Relaxed structures from a DFT study of the etch step (*O)3SiF + HCl(g) + NH3(g) → (*O)2SiClF + *OH + NH3(g) (HCl breaking the Si-O back bond, with NH3 as the proton's relay) on amorphous SiO2 with 4.1 OH per nm²

They can include metastable forms, forms that only their symmetry keeps from distorting, and reference structures, such as a clean host or a free molecule. Many lattices were held, and may come from another functional. Learned potentials proposed many of the starting structures, and made any amorphous part.

A slab (1 Cl, 1 F, 12 H, 59 O and 29 Si atoms), relaxed in r2SCAN+rVV10 with the first 34 atoms held:
102
Lattice="12.0481 0 0 -0.1842 12.0409 0 0 0 27.5" pbc="T T F"
H 6.495 8.504 6
H 1.397 2.37 6.221
H 5.891 4.253 6.189
H 11.44 11.547 6.235
O 0.269 11.591 6.618
O 0.771 2.226 6.933
O 8.161 3.645 7.092
H 10.633 4.226 7.212
Si 6.606 3.958 7.436
Si 6.571 8.685 7.449
Si 0.771 0.764 7.654
O 7.192 10.182 7.743
H 2.94 4.14 7.884
Si 9.444 3.98 8.027
O 5.941 2.668 8.148
O 7.549 7.546 8.092
O 5.076 8.57 8.086
O 2.237 0.405 8.21
O 6.488 5.182 8.481
O 9.145 0.083 8.704
O 11.695 0.874 8.784
O 9.067 5.368 8.81
O 3.884 10.753 8.875
O 9.703 2.679 8.951
Si 7.654 6.183 8.968
Si 7.948 10.878 9
Si 3.326 0.06 9.347
Si 10.2 1.178 9.301
Si 4.285 9.267 9.312
O 8.806 9.659 9.647
O 2.968 8.441 9.835
O 6.863 11.426 10.101
O 5.329 9.28 10.562
O 2.308 11.819 10.685
Si 2.933 4.271 9.351
O 2.957 5.868 9.491
Si 5.337 2.525 9.641
O 4.483 1.15 9.659
O 4.305 3.707 10.005
O 1.706 3.576 10.187
O 7.337 6.471 10.518
Si 2.855 7.022 10.59
O 6.577 2.699 10.667
O 10.254 1.03 10.906
Si 9.282 9.529 11.195
O 1.445 6.796 11.351
O 10.832 9.888 11.397
O 4.163 7.028 11.566
Si 1.277 3.247 11.733
Si 7.16 11.543 11.71
O 11.719 3.042 11.801
O 8.994 8.054 11.762
O 9.04 3.131 11.902
Si 7.685 7.119 11.946
Si 4.984 8.402 11.914
Si 10.367 2.182 12.048
Si 7.512 2.563 11.985
O 8.409 10.582 12.063
Si 2.065 0.272 12.159
O 7.72 0.983 12.178
O 2.052 1.902 12.25
O 0.372 11.783 12.325
O 6.426 7.99 12.498
O 1.677 4.531 12.667
Si 11.649 10.414 12.687
Si 1.206 6.091 12.799
O 6 11.114 12.759
O 4.018 9.238 12.894
O 7.997 5.996 13.042
O 0.611 9.225 13.089
H 6.036 3.784 13.177
O 6.799 3.212 13.289
O 11.728 6.178 13.344
O 2.822 11.608 13.277
O 10.383 1.479 13.499
O 2.049 7.052 13.823
O 10.654 10.868 13.896
Si 3.449 10.287 13.992
Si 1.303 8.424 14.333
H 7.984 9.647 14.422
Si 6.174 10.952 14.382
Si 10.761 0.315 14.563
Si 8.341 6.151 14.633
O 9.683 7.065 14.776
O 7.088 9.66 14.783
H 8.158 3.952 14.887
Si 11.239 6.631 14.858
O 2.383 9.476 14.919
O 4.679 10.737 14.943
O 7.026 0.233 15.037
O 0.16 0.59 15.234
O 8.713 4.678 15.201
H 6.923 7.747 15.318
O 0.111 7.912 15.307
O 7.115 6.804 15.442
O 9.598 0.285 15.684
H 0.285 1.35 15.806
O 11.453 5.426 15.913
H 10.687 4.84 15.993
Si 8.101 0.454 16.222
Cl 7.829 2.275 17.031
F 7.683 11.423 17.351
